Relaxed point defects in Cu4CdSi2S7 (Cc)

Each is one defect in a periodic cell, named by the atoms that it adds and removes. Nearby atoms may have rearranged, and its site needn't be the most stable one. Unless it was free, the lattice is the bulk crystal's, which may come from another functional.

One S vacancy (Cd6Cu24S41Si12, charge +2), loosely relaxed in r2SCAN:
83
Lattice="-0.3697 0 9.6991 8.264 -9.6406 0.0188 8.264 9.6406 0.0188" pbc="T T T"
Cu 8.264 -8.719 0.039
Cu 8.297 -2.328 0.022
S 2.753 -2.157 0.218
S 11.01 -5.336 0.265
S 11.011 1.081 0.261
Cu 3.504 2.175 0.587
Cu 11.703 -1.058 0.692
Cu 11.689 5.336 0.69
S 6.367 5.173 0.815
S 6.371 -1.29 0.864
S 14.6 1.962 0.872
Cd 7.039 1.09 1.448
Cd 7.065 -5.318 1.497
S 1.79 0.883 1.451
Cd 7.023 7.537 1.463
S 9.973 -2.308 1.556
S 9.961 4.113 1.554
Si 10.509 -4.292 2.026
Si 2.232 -1.126 1.989
Si 10.5 2.117 2.026
S 4.987 -4.165 2.342
S 4.96 2.321 2.304
S 13.241 -0.931 2.365
Si 5.707 4.293 2.638
Si 5.679 -2.189 2.672
Si 13.907 1.055 2.682
Cu 8.959 -7.524 2.917
S 8.937 1.088 3.079
S 8.937 7.526 3.08
S 8.993 -5.33 3.154
Cu 9.309 -1.18 3.415
Cu 9.294 5.257 3.405
S 12.252 -4.218 3.465
S 3.919 -1.113 3.526
S 12.195 2.146 3.547
S 7.296 -8.552 4.029
S 7.305 -2.107 4.044
Cu 4.716 0.933 4.022
S 7.305 4.318 4.032
Cu 4.421 -5.331 4.265
Cu 12.684 -2.054 4.323
Cu 8.073 -4.082 4.927
Cu 8.097 2.307 4.872
Cu 8.076 8.733 4.905
S 10.818 -1.077 5.125
S 10.83 5.327 5.096
Cu 11.658 -4.822 5.517
Cu 3.201 -2.168 5.53
Cu 11.526 1.062 5.536
S 6.174 -5.177 5.695
S 14.436 -1.965 5.742
S 6.135 1.258 5.692
Cd 6.858 -7.535 6.312
Cd 6.848 -1.124 6.329
Cd 6.78 5.272 6.316
S 9.771 -4.092 6.445
S 1.519 -0.899 6.388
S 9.785 2.299 6.395
Si 10.311 -2.083 6.91
Si 2.121 1.066 6.914
Si 10.322 4.291 6.857
S 4.792 -2.316 7.17
S 13.07 0.943 7.216
S 4.699 4.087 7.179
Si 5.483 -4.298 7.513
Si 13.742 -1.045 7.537
Si 5.447 2.122 7.515
S 8.797 -7.523 7.917
S 8.737 5.316 7.89
S 8.75 -1.063 7.952
Cu 9.103 -5.288 8.268
Cu 9.111 1.213 8.272
Cu 9.094 7.552 8.256
S 12.022 -2.135 8.41
S 3.775 0.98 8.43
S 12.005 4.277 8.38
S 7.111 -4.334 8.895
S 7.09 2.121 8.87
S 7.133 8.56 8.884
Cu 4.279 -1.195 9.125
Cu 12.477 2.1 9.137
Cu 4.227 5.324 9.105
Cu 7.917 4.102 9.703

One S vacancy (Cd6Cu24S41Si12, charge -2), loosely relaxed in r2SCAN:
83
Lattice="-0.3697 0 9.6991 8.264 -9.6406 0.0188 8.264 9.6406 0.0188" pbc="T T T"
Cu 8.302 -8.788 0.02
S 2.761 -2.155 0.194
S 11.005 1.066 0.171
S 11.024 -5.375 0.306
Cu 11.662 5.322 0.616
Cu 11.692 -1.056 0.705
S 6.343 -1.307 0.808
S 14.616 1.915 0.832
Cu 3.441 2.124 0.834
S 6.346 5.149 0.928
Cd 6.963 1.104 1.394
Cd 7.049 7.54 1.449
Cd 7.103 -5.369 1.462
S 9.958 -2.34 1.542
S 9.944 4.089 1.528
S 1.703 0.816 1.57
Si 10.484 2.081 1.948
Si 2.291 -1.179 2.009
Si 10.508 -4.323 2.055
S 4.987 -4.24 2.235
S 13.258 -0.933 2.359
Si 5.67 -2.249 2.6
S 4.991 2.248 2.558
Si 13.936 1.062 2.666
Si 5.661 4.245 2.731
S 8.934 1.059 2.99
S 8.996 -5.427 3.103
S 8.938 7.484 3.079
Cu 9.191 -1.232 3.402
Cu 9.253 5.201 3.417
Cu 9.516 -7.695 3.515
S 3.957 -1.175 3.46
S 12.19 2.132 3.498
S 12.199 -4.278 3.577
S 7.326 -8.497 3.999
S 7.242 -2.286 3.999
S 7.29 4.228 4.124
Cu 4.409 -5.331 4.204
Cu 12.676 -2.078 4.293
Cu 8.068 -4.222 4.874
Cu 7.888 2.117 4.883
Cu 8.126 8.796 4.859
S 10.789 -1.103 5.069
Cu 5.293 1.706 5.089
S 10.825 5.332 5.084
S 2.804 2.049 5.157
Cu 3.321 -2.18 5.544
Cu 11.438 1.064 5.496
Cu 11.53 -5.358 5.62
S 6.132 -5.209 5.685
S 14.441 -1.918 5.705
Cd 7.004 -0.209 5.674
Cd 6.876 -7.539 6.304
Cd 6.784 5.334 6.349
S 9.762 -4.122 6.405
S 1.562 -0.907 6.37
S 9.706 2.304 6.365
Si 10.3 4.284 6.84
Si 10.227 -2.1 6.857
Si 2.129 1.073 6.916
S 4.987 -2.192 7.085
S 13.047 0.944 7.141
Si 5.358 2.278 7.299
S 4.724 4.37 7.356
Si 5.491 -4.189 7.46
Si 13.713 -1.043 7.51
S 8.613 -1.122 7.787
S 8.771 -7.539 7.916
S 8.743 5.299 7.918
Cu 9.012 1.121 8.217
Cu 9.132 7.576 8.219
Cu 9.12 -5.265 8.277
S 12.019 4.291 8.322
S 11.964 -2.07 8.378
S 3.713 1.107 8.452
S 7.002 2.085 8.801
S 7.101 8.508 8.848
S 7.093 -4.352 8.876
Cu 4.249 -1.14 9.014
Cu 12.49 2.088 9.086
Cu 12.448 -4.182 9.274
Cu 7.93 -2.322 9.639
Cu 7.855 4.011 9.693

One S vacancy (Cd6Cu24S41Si12, charge +1, atomic moments summing to 0.7 μB), loosely relaxed in r2SCAN:
83
Lattice="-0.3697 0 9.6991 8.264 -9.6406 0.0188 8.264 9.6406 0.0188" pbc="T T T"
Cu 8.272 -8.724 0.021
Cu 8.293 -2.325 0.023
S 2.756 -2.155 0.232
S 11.006 -5.339 0.257
S 11.012 1.08 0.26
Cu 3.495 2.166 0.585
Cu 11.702 -1.06 0.691
Cu 11.687 5.336 0.692
S 6.359 5.163 0.828
S 6.355 -1.289 0.861
S 14.605 1.951 0.872
Cd 7.063 -5.327 1.491
S 1.785 0.883 1.462
Cd 7.014 1.091 1.453
Cd 7.026 7.534 1.455
S 9.972 -2.313 1.558
S 9.961 4.108 1.558
Si 10.513 -4.298 2.017
Si 2.232 -1.122 1.996
Si 10.494 2.113 2.025
S 4.987 -4.165 2.343
S 4.944 2.31 2.329
S 13.243 -0.932 2.364
Si 5.694 4.282 2.648
Si 5.675 -2.185 2.671
Si 13.907 1.056 2.683
Cu 8.962 -7.53 2.943
S 8.992 -5.33 3.149
S 8.928 1.086 3.073
S 8.932 7.526 3.077
Cu 9.301 -1.18 3.412
Cu 9.29 5.256 3.405
S 12.245 -4.221 3.474
S 3.921 -1.11 3.533
S 12.189 2.142 3.545
S 7.282 -8.549 4.039
S 7.3 -2.111 4.046
S 7.297 4.32 4.036
Cu 4.697 0.945 4.083
Cu 4.419 -5.335 4.266
Cu 12.678 -2.055 4.318
Cu 8.078 -4.086 4.925
Cu 8.103 2.313 4.868
Cu 8.085 8.739 4.907
S 10.816 -1.072 5.119
S 10.825 5.315 5.097
Cu 11.673 -4.846 5.526
Cu 3.192 -2.178 5.537
Cu 11.526 1.064 5.536
S 6.172 -5.18 5.698
S 14.434 -1.965 5.733
S 6.158 1.267 5.715
Cd 6.887 -7.533 6.342
Cd 6.836 -1.122 6.331
Cd 6.803 5.282 6.325
S 9.781 -4.094 6.442
S 1.527 -0.89 6.386
S 9.786 2.3 6.398
Si 2.16 1.145 6.739
Si 10.315 -2.088 6.9
Si 10.319 4.291 6.867
S 4.783 -2.315 7.181
S 13.077 0.938 7.206
S 4.731 4.103 7.189
Si 5.48 -4.296 7.513
Si 13.747 -1.049 7.532
Si 5.444 2.121 7.537
S 8.818 -7.535 7.906
S 8.75 -1.072 7.946
S 8.744 5.312 7.908
Cu 9.119 7.564 8.244
Cu 9.092 -5.295 8.258
Cu 9.113 1.203 8.268
S 12.02 -2.134 8.405
S 3.773 1.011 8.396
S 12.007 4.273 8.389
S 7.108 -4.328 8.895
S 7.098 2.112 8.882
S 7.131 8.541 8.876
Cu 4.255 -1.156 9.116
Cu 12.486 2.089 9.133
Cu 4.225 5.327 9.108
Cu 7.908 4.095 9.712

One S vacancy (Cd6Cu24S41Si12, charge -1, atomic moments summing to 0.7 μB), loosely relaxed in r2SCAN:
83
Lattice="-0.3697 0 9.6991 8.264 -9.6406 0.0188 8.264 9.6406 0.0188" pbc="T T T"
S 2.769 -2.158 0.202
S 10.996 1.06 0.204
S 11.012 -5.405 0.307
Cu 11.683 5.322 0.636
Cu 11.697 -1.072 0.687
S 6.347 -1.314 0.81
S 14.616 1.918 0.834
Cu 3.441 2.111 0.868
S 6.33 5.12 0.901
Cd 6.969 1.083 1.369
Cd 7.04 7.515 1.438
Cd 7.099 -5.372 1.454
S 9.955 -2.345 1.528
S 9.948 4.086 1.533
S 1.696 0.824 1.569
Si 10.502 -4.327 2.045
Si 2.283 -1.173 2.008
Si 10.476 2.083 1.98
S 5.008 -4.225 2.262
S 13.261 -0.938 2.35
Si 5.656 -2.223 2.613
S 5.02 2.219 2.591
Si 13.942 1.055 2.663
Si 5.667 4.239 2.723
S 8.905 1.048 3.01
S 8.975 -5.381 3.119
S 8.93 7.489 3.07
Cu 9.208 -1.247 3.399
Cu 9.268 5.216 3.411
Cu 9.503 -7.652 3.497
S 12.21 -4.269 3.55
S 3.944 -1.159 3.471
S 12.188 2.127 3.505
S 7.328 -8.494 4.002
S 7.217 -2.179 4.047
S 7.293 4.247 4.116
Cu 12.674 4.306 4.232
Cu 12.684 -2.073 4.285
Cu 8.051 -4.136 4.874
Cu 7.881 2.139 4.872
Cu 8.125 8.794 4.853
S 10.797 -1.104 5.062
Cu 5.221 1.7 5.075
S 10.827 5.332 5.086
S 2.799 2.071 5.156
Cu 3.318 -2.183 5.544
Cu 11.458 1.054 5.499
Cu 11.531 -5.32 5.565
S 6.144 -5.198 5.676
S 14.442 -1.916 5.703
Cd 6.948 -0.222 5.805
Cd 6.851 -7.54 6.304
Cd 6.813 5.358 6.349
S 9.76 -4.127 6.4
S 1.562 -0.907 6.365
S 9.716 2.303 6.351
Si 10.237 -2.108 6.841
Si 10.305 4.288 6.843
Si 2.119 1.07 6.907
S 4.986 -2.179 7.083
S 13.035 0.939 7.17
Si 5.366 2.204 7.343
S 4.752 4.284 7.289
Si 5.505 -4.187 7.451
Si 13.713 -1.05 7.513
S 8.621 -1.105 7.776
S 8.769 -7.547 7.907
S 8.753 5.303 7.929
Cu 9.055 1.132 8.214
Cu 9.144 7.588 8.227
Cu 9.12 -5.279 8.271
S 12.025 4.303 8.319
S 11.969 -2.115 8.367
S 3.726 1.096 8.448
S 7.027 2.076 8.777
S 7.103 8.502 8.848
S 7.101 -4.346 8.872
Cu 4.254 -1.151 9.018
Cu 12.473 2.101 9.111
Cu 12.43 -4.243 9.221
Cu 7.93 -2.316 9.626
Cu 7.926 -8.785 9.714
Cu 7.862 4.02 9.697

One Cu vacancy (Cd6Cu23S42Si12, charge -1), relaxed in r2SCAN:
83
Lattice="-0.3697 0 9.6991 8.264 -9.6406 0.0188 8.264 9.6406 0.0188" pbc="T T T"
Cu 8.309 -8.781 0.032
Cu 8.287 -2.303 0.02
S 11.018 1.081 0.248
S 11.03 -5.374 0.306
S 2.753 -2.144 0.256
Cu 11.713 -1.065 0.672
Cu 11.678 5.343 0.683
S 6.352 5.17 0.848
S 6.353 -1.249 0.857
S 14.637 1.95 0.854
Cd 7.067 -5.321 1.469
S 1.766 0.898 1.497
Cd 6.927 1.168 1.48
Cd 7.048 7.522 1.46
S 9.975 -2.289 1.558
S 9.962 4.103 1.55
Si 10.517 -4.297 1.996
Si 2.211 -1.061 1.997
Si 10.493 2.111 2.014
S 4.989 -4.151 2.327
S 13.26 -0.921 2.35
S 4.889 2.35 2.281
Si 5.651 -2.153 2.657
Si 13.943 1.066 2.665
Si 5.649 4.259 2.662
S 8.959 -5.317 3.089
S 8.916 1.101 3.052
S 8.943 7.513 3.087
Cu 9.348 -7.615 3.357
Cu 9.279 -1.168 3.402
Cu 9.307 5.254 3.405
S 12.204 -4.252 3.542
S 3.933 -1.071 3.514
S 12.2 2.141 3.525
S 7.312 -8.512 4.011
S 7.279 -2.1 4.036
S 7.295 4.347 4.033
Cu 4.433 1.153 4.192
Cu 4.42 -5.327 4.252
Cu 12.68 -2.076 4.281
Cu 8.082 -4.09 4.874
Cu 8.122 2.344 4.856
Cu 8.081 8.765 4.863
S 10.819 -1.078 5.097
S 2.574 2.133 5.071
S 10.841 5.346 5.106
Cu 11.492 -5.345 5.527
Cu 3.252 -2.134 5.516
Cu 11.529 1.06 5.523
S 6.185 1.288 5.645
S 6.171 -5.184 5.694
S 14.431 -1.946 5.717
Cd 6.909 -7.544 6.319
Cd 6.833 -1.073 6.308
Cd 6.839 5.318 6.32
S 9.775 -4.106 6.418
S 1.522 -0.887 6.369
S 9.806 2.317 6.399
Si 10.318 -2.115 6.869
Si 2.108 1.097 6.851
Si 10.328 4.311 6.871
S 4.804 -2.3 7.185
S 13.083 0.94 7.194
S 4.79 4.139 7.189
Si 5.492 -4.284 7.504
Si 13.748 -1.054 7.525
Si 5.463 2.136 7.472
S 8.801 -7.522 7.935
S 8.759 -1.083 7.918
S 8.767 5.334 7.926
Cu 9.15 -5.24 8.317
S 3.789 1.017 8.295
Cu 9.112 1.191 8.255
Cu 9.155 7.613 8.257
S 12.02 -2.146 8.381
S 12.024 4.272 8.385
S 7.115 -4.316 8.882
S 7.092 2.087 8.863
S 7.116 8.516 8.87
Cu 12.467 -4.323 9.147
Cu 4.233 -1.131 9.111
Cu 12.503 2.078 9.134
Cu 7.885 4.084 9.715

One Cd vacancy (Cd5Cu24S42Si12, charge -2), relaxed in r2SCAN:
83
Lattice="-0.3697 0 9.6991 8.264 -9.6406 0.0188 8.264 9.6406 0.0188" pbc="T T T"
Cu 8.238 -2.253 0.083
S 2.762 -2.135 0.233
S 11.011 1.081 0.242
S 11.019 -5.347 0.254
Cu 11.715 -1.058 0.675
Cu 3.525 2.165 0.695
Cu 11.685 5.339 0.692
S 6.356 5.156 0.838
S 6.398 -1.101 0.902
S 14.623 1.957 0.865
Cd 7.033 -5.294 1.457
S 1.742 0.899 1.503
S 9.962 4.097 1.538
Cd 7.028 7.49 1.469
S 9.994 -2.314 1.562
Si 10.521 -4.307 2.023
Si 2.27 -1.092 2.005
Si 10.391 2.066 2.024
S 5.171 2.192 2.245
S 4.993 -4.121 2.335
S 13.261 -0.929 2.361
Si 5.711 -2.104 2.583
Si 5.678 4.159 2.619
Si 13.915 1.071 2.678
S 8.805 1.104 2.947
S 8.95 -5.343 3.071
S 8.951 7.539 3.072
Cu 9.345 -7.62 3.392
Cu 9.261 -1.089 3.369
Cu 9.311 5.262 3.39
S 12.219 -4.311 3.508
S 3.948 -1.074 3.514
S 12.191 2.139 3.52
S 7.305 -8.522 4.012
S 7.3 -2.118 4.031
S 7.294 4.36 4.019
Cu 4.416 -5.333 4.238
Cu 4.475 1.177 4.172
Cu 12.658 -2.111 4.279
Cu 8.128 2.319 4.771
Cu 8.079 -4.099 4.868
Cu 8.078 8.757 4.867
S 10.814 -1.079 5.09
S 2.596 2.118 5.071
S 10.836 5.339 5.113
Cu 11.5 -5.353 5.516
Cu 3.256 -2.14 5.525
Cu 11.521 1.067 5.518
S 6.16 -5.174 5.698
S 14.422 -1.958 5.712
S 6.183 1.295 5.685
Cd 6.863 -7.539 6.3
Cd 6.852 -1.065 6.288
Cd 6.845 5.296 6.304
S 9.783 -4.108 6.402
S 1.513 -0.896 6.382
S 9.767 2.294 6.4
Si 2.093 1.092 6.85
Si 10.302 -2.104 6.861
Si 10.307 4.282 6.864
S 4.805 -2.276 7.204
S 13.074 0.926 7.201
S 4.795 4.134 7.183
Si 5.485 -4.263 7.51
Si 13.745 -1.065 7.522
Si 5.555 2.154 7.542
S 8.767 -7.532 7.913
S 8.756 -1.09 7.931
S 8.747 5.286 7.941
Cu 9.109 -5.256 8.26
S 3.756 1.071 8.337
Cu 9.016 1.239 8.307
Cu 9.131 7.568 8.252
S 12.017 -2.144 8.375
S 12.021 4.279 8.375
S 7.118 -4.287 8.88
S 7.11 8.512 8.877
S 6.985 1.967 9.034
Cu 12.489 2.083 9.134
Cu 4.238 5.326 9.103
Cu 4.28 -1.101 9.181
Cu 7.907 -8.764 9.715
Cu 7.856 3.968 9.709

One Cd vacancy (Cd5Cu24S42Si12, charge -1, atomic moments summing to 0.9 μB), relaxed in r2SCAN:
83
Lattice="-0.3697 0 9.6991 8.264 -9.6406 0.0188 8.264 9.6406 0.0188" pbc="T T T"
Cu 8.229 -2.254 0.082
S 2.761 -2.135 0.233
S 11.01 1.082 0.235
S 11.02 -5.33 0.261
Cu 11.714 -1.055 0.669
Cu 3.504 2.182 0.695
Cu 11.68 5.343 0.695
S 6.358 5.154 0.84
S 6.395 -1.099 0.901
S 14.627 1.956 0.862
Cd 7.033 -5.299 1.458
S 1.741 0.897 1.503
S 9.957 4.097 1.535
Cd 7.028 7.496 1.465
S 9.991 -2.305 1.559
Si 10.521 -4.302 2.04
Si 2.27 -1.097 2.011
Si 10.408 2.064 2.022
S 5.158 2.197 2.239
S 4.994 -4.12 2.336
S 13.259 -0.928 2.358
Si 5.708 -2.103 2.584
Si 5.682 4.162 2.621
Si 13.921 1.069 2.674
S 8.807 1.102 2.935
S 8.951 -5.344 3.076
S 8.948 7.534 3.073
Cu 9.351 -7.619 3.392
Cu 9.264 -1.086 3.376
Cu 9.307 5.263 3.386
S 12.224 -4.309 3.517
S 3.947 -1.071 3.518
S 12.194 2.142 3.517
S 7.307 -8.522 4.012
S 7.3 -2.118 4.033
S 7.303 4.337 4.022
Cu 4.417 -5.332 4.238
Cu 4.48 1.19 4.168
Cu 12.664 -2.105 4.277
Cu 8.136 2.303 4.765
Cu 8.082 -4.096 4.87
Cu 8.079 8.76 4.865
S 10.817 -1.08 5.091
S 2.599 2.116 5.072
S 10.835 5.337 5.11
Cu 11.494 -5.356 5.521
Cu 3.251 -2.143 5.526
Cu 11.521 1.066 5.513
S 6.162 -5.172 5.695
S 14.426 -1.955 5.71
S 6.181 1.295 5.688
Cd 6.86 -7.539 6.298
Cd 6.846 -1.069 6.29
Cd 6.845 5.303 6.3
S 9.783 -4.108 6.408
S 1.513 -0.897 6.382
S 9.766 2.287 6.403
Si 10.307 -2.103 6.869
Si 2.089 1.093 6.855
Si 10.315 4.281 6.865
S 4.803 -2.278 7.201
S 13.071 0.927 7.199
S 4.795 4.137 7.184
Si 5.487 -4.265 7.508
Si 13.748 -1.062 7.521
Si 5.548 2.157 7.542
S 8.764 -7.529 7.916
S 8.751 -1.092 7.933
S 8.749 5.283 7.939
Cu 9.108 -5.263 8.265
S 3.752 1.067 8.342
Cu 9.001 1.224 8.304
Cu 9.132 7.564 8.25
S 12.019 -2.146 8.375
S 12.023 4.276 8.377
S 7.119 -4.283 8.883
S 7.113 8.514 8.877
S 6.982 1.973 9.036
Cu 12.493 2.081 9.134
Cu 4.241 5.326 9.102
Cu 4.284 -1.113 9.174
Cu 7.908 -8.766 9.715
Cu 7.858 3.968 9.701

One Si vacancy (Cd6Cu24S42Si11, charge -4), loosely relaxed in r2SCAN:
83
Lattice="-0.3697 0 9.6991 8.264 -9.6406 0.0188 8.264 9.6406 0.0188" pbc="T T T"
Cu 8.242 -2.26 0.023
Cu 8.337 3.878 0.02
S 2.711 -2.182 0.245
S 11.113 1.1 0.232
S 11.013 -5.327 0.254
Cu 3.449 2.132 0.578
Cu 11.701 -1.064 0.7
Cu 11.709 5.326 0.685
S 6.35 5.132 0.809
S 6.308 -1.218 0.858
S 14.645 1.961 0.875
Cd 7.119 1.261 1.309
Cd 7.035 7.445 1.444
Cd 7.071 -5.297 1.46
S 1.7 0.89 1.548
S 9.956 -2.311 1.558
S 10.005 4.104 1.572
Si 10.511 -4.312 2.013
Si 2.243 -1.102 1.997
Si 10.533 2.1 1.996
S 5.005 -4.142 2.334
S 4.964 2.297 2.297
S 13.275 -0.936 2.36
Si 5.674 4.257 2.632
Si 5.687 -2.132 2.654
Si 13.95 1.053 2.678
S 8.989 1.096 3.041
S 8.954 -5.348 3.088
S 8.936 7.521 3.071
Cu 9.264 -1.172 3.413
Cu 9.304 5.254 3.409
Cu 9.382 -7.653 3.487
S 12.188 -4.278 3.513
S 3.929 -1.07 3.497
S 12.236 2.138 3.537
S 7.316 -8.545 4.017
S 7.29 4.37 4.014
S 7.269 -2.112 4.066
Cu 4.422 -5.328 4.246
Cu 4.489 1.091 4.243
Cu 12.677 -2.102 4.304
Cu 8.074 2.26 4.806
Cu 8.064 -4.091 4.867
Cu 8.068 8.724 4.886
S 10.819 -1.084 5.106
S 2.594 2.115 5.143
S 10.855 5.36 5.102
Cu 11.553 -5.265 5.534
Cu 3.255 -2.114 5.54
Cu 11.528 1.062 5.53
S 6.195 1.387 5.603
S 6.165 -5.181 5.697
S 14.451 -2.03 5.727
Cd 6.904 -7.542 6.294
Cd 6.81 -0.781 6.324
S 9.751 -4.091 6.389
S 1.496 -0.897 6.377
S 9.807 2.311 6.38
Cd 6.676 5.007 6.442
Si 10.308 4.297 6.849
Si 10.283 -2.109 6.888
Si 2.159 1.067 6.963
S 4.841 -2.26 7.187
S 13.109 0.914 7.171
S 4.654 4.124 7.231
Si 5.49 -4.237 7.496
Si 13.748 -1.1 7.494
S 8.739 -7.529 7.929
S 8.767 -1.058 7.94
S 8.76 5.294 7.906
Cu 9.11 7.552 8.223
Cu 9.119 -5.256 8.251
S 11.995 -2.093 8.397
S 3.704 1.023 8.365
Cu 9.101 1.281 8.355
S 12.04 4.293 8.37
S 7.084 2.071 8.792
S 7.117 -4.298 8.877
S 7.096 8.517 8.88
Cu 12.499 -4.293 9.045
Cu 4.154 -1.078 9.109
Cu 12.57 2.117 9.082
Cu 7.914 -8.764 9.716

One Si vacancy (Cd6Cu24S42Si11, charge -3, atomic moments summing to 0.8 μB), relaxed in r2SCAN:
83
Lattice="-0.3697 0 9.6991 8.264 -9.6406 0.0188 8.264 9.6406 0.0188" pbc="T T T"
Cu 8.282 -8.768 0.019
Cu 8.245 -2.266 0.023
S 11.104 1.099 0.235
S 11.02 -5.348 0.255
S 2.722 -2.179 0.261
Cu 3.444 2.105 0.584
Cu 11.705 -1.062 0.689
Cu 11.711 5.324 0.69
S 6.364 5.107 0.8
S 6.313 -1.226 0.863
S 14.644 1.952 0.878
Cd 7.122 1.235 1.266
Cd 7.04 7.44 1.442
Cd 7.057 -5.304 1.456
S 9.964 -2.314 1.552
S 1.693 0.892 1.554
S 10.009 4.094 1.573
Si 10.514 -4.314 2.007
Si 2.242 -1.096 2.006
Si 10.534 2.093 2.009
S 5.005 -4.133 2.342
S 4.983 2.28 2.281
S 13.277 -0.946 2.355
Si 5.676 4.244 2.627
Si 5.683 -2.124 2.668
Si 13.948 1.044 2.679
S 8.969 1.084 3.035
S 8.947 -5.329 3.08
S 8.938 7.517 3.074
Cu 9.274 -1.188 3.415
Cu 9.311 5.253 3.405
Cu 9.349 -7.623 3.464
S 12.199 -4.287 3.501
S 3.936 -1.043 3.515
S 12.231 2.133 3.539
S 7.309 -8.549 4.023
S 7.29 4.382 4.007
S 7.265 -2.086 4.087
Cu 4.423 -5.328 4.249
Cu 12.681 -2.107 4.296
Cu 4.464 1.172 4.281
Cu 8.101 2.288 4.799
Cu 8.072 -4.079 4.863
Cu 8.071 8.722 4.883
S 10.827 -1.09 5.106
S 2.552 2.124 5.138
S 10.855 5.358 5.102
Cu 3.254 -2.116 5.539
Cu 11.528 1.058 5.529
Cu 11.537 -5.306 5.555
S 6.212 1.417 5.584
S 6.17 -5.176 5.694
S 14.45 -2.023 5.722
Cd 6.884 -7.543 6.299
Cd 6.782 -0.793 6.344
S 9.757 -4.1 6.397
S 1.495 -0.902 6.38
S 9.809 2.315 6.387
Cd 6.719 5.076 6.418
Si 10.287 -2.11 6.885
Si 10.318 4.304 6.853
Si 2.14 1.061 6.971
S 4.83 -2.261 7.192
S 13.095 0.902 7.182
S 4.685 4.125 7.202
Si 5.494 -4.238 7.494
Si 13.753 -1.103 7.498
S 8.729 -7.53 7.931
S 8.762 -1.056 7.937
S 8.772 5.305 7.914
Cu 9.123 7.565 8.242
Cu 9.112 -5.263 8.26
S 12.003 -2.125 8.396
S 3.703 1.022 8.356
Cu 9.072 1.299 8.379
S 12.043 4.291 8.37
S 7.049 2.101 8.746
S 7.118 -4.298 8.878
S 7.098 8.511 8.883
Cu 4.248 5.323 9.025
Cu 4.161 -1.078 9.115
Cu 12.57 2.114 9.089
Cu 7.986 3.868 9.701

One interstitial S atom (Cd6Cu24S43Si12, charge -2), loosely relaxed in r2SCAN:
85
Lattice="-0.3697 0 9.6991 8.264 -9.6406 0.0188 8.264 9.6406 0.0188" pbc="T T T"
Cu 8.272 -8.741 0.029
S 2.736 -2.16 0.259
S 11.097 1.079 0.265
S 10.189 -5.761 0.558
Cu 3.417 2.096 0.605
Cu 11.646 -1.103 0.718
Cu 11.795 5.369 0.669
S 6.341 -1.177 0.862
S 14.656 2.005 0.893
S 7.055 4.941 0.853
S 12.577 -3.914 1.054
Cd 7.005 7.373 1.352
Cd 7.28 -5.31 1.514
Cd 6.983 1.238 1.526
S 9.861 -2.279 1.588
S 1.696 0.853 1.574
S 10.156 4.103 1.609
Si 2.206 -1.134 2.038
Si 10.599 2.115 2.033
Si 10.663 -4.242 2.114
S 5.11 -4.125 2.287
S 13.301 -0.933 2.343
S 4.933 2.439 2.256
Si 5.564 4.544 2.405
Si 5.682 -2.118 2.653
Si 13.993 1.04 2.677
S 8.968 1.18 3.065
S 8.917 7.492 3.084
S 8.96 -5.191 3.322
Cu 9.335 -7.476 3.419
Cu 9.273 -1.08 3.41
Cu 9.226 5.185 3.436
S 3.949 -1.031 3.5
S 12.284 2.14 3.549
S 12.158 -4.343 3.894
S 7.371 -8.535 4.01
S 7.272 -1.99 4.055
S 7.177 4.424 4.055
Cu 4.467 -5.294 4.177
Cu 4.464 1.22 4.173
Cu 12.636 -2.11 4.276
Cu 8.125 2.477 4.818
Cu 8.078 8.726 4.857
Cu 8.041 -3.953 4.976
S 10.877 5.359 5.035
S 10.826 -0.99 5.076
S 2.599 2.12 5.115
Cu 3.259 -2.12 5.472
Cu 11.585 1.109 5.536
Cu 11.474 -5.4 5.745
S 6.155 -5.083 5.683
S 14.41 -1.904 5.706
S 6.185 1.323 5.658
Cd 6.921 -7.428 6.216
Cd 6.829 -1.04 6.349
Cd 6.778 5.346 6.332
S 9.782 -3.978 6.437
S 1.511 -0.942 6.381
S 9.82 2.339 6.363
Si 2.058 1.047 6.834
Si 10.367 4.334 6.802
Si 10.356 -1.987 6.871
S 4.769 -2.253 7.179
S 13.153 1.061 7.172
S 4.794 4.099 7.352
Si 5.472 -4.232 7.51
Si 13.748 -0.957 7.485
Si 5.495 2.11 7.512
S 8.757 -7.563 7.878
S 8.756 -1.032 7.928
S 8.803 5.307 7.857
Cu 9.243 -5.214 8.172
S 12.012 -1.957 8.302
S 3.752 1.007 8.347
Cu 9.226 1.234 8.26
Cu 9.103 7.574 8.272
S 12.027 4.297 8.357
S 7.097 -4.303 8.85
S 7.133 1.939 8.851
S 7.1 8.573 8.858
Cu 3.4 4.369 9.033
Cu 4.217 -1.143 9.139
Cu 12.555 2.122 9.139
Cu 8.338 3.807 9.551
Cu 7.86 -2.295 9.712
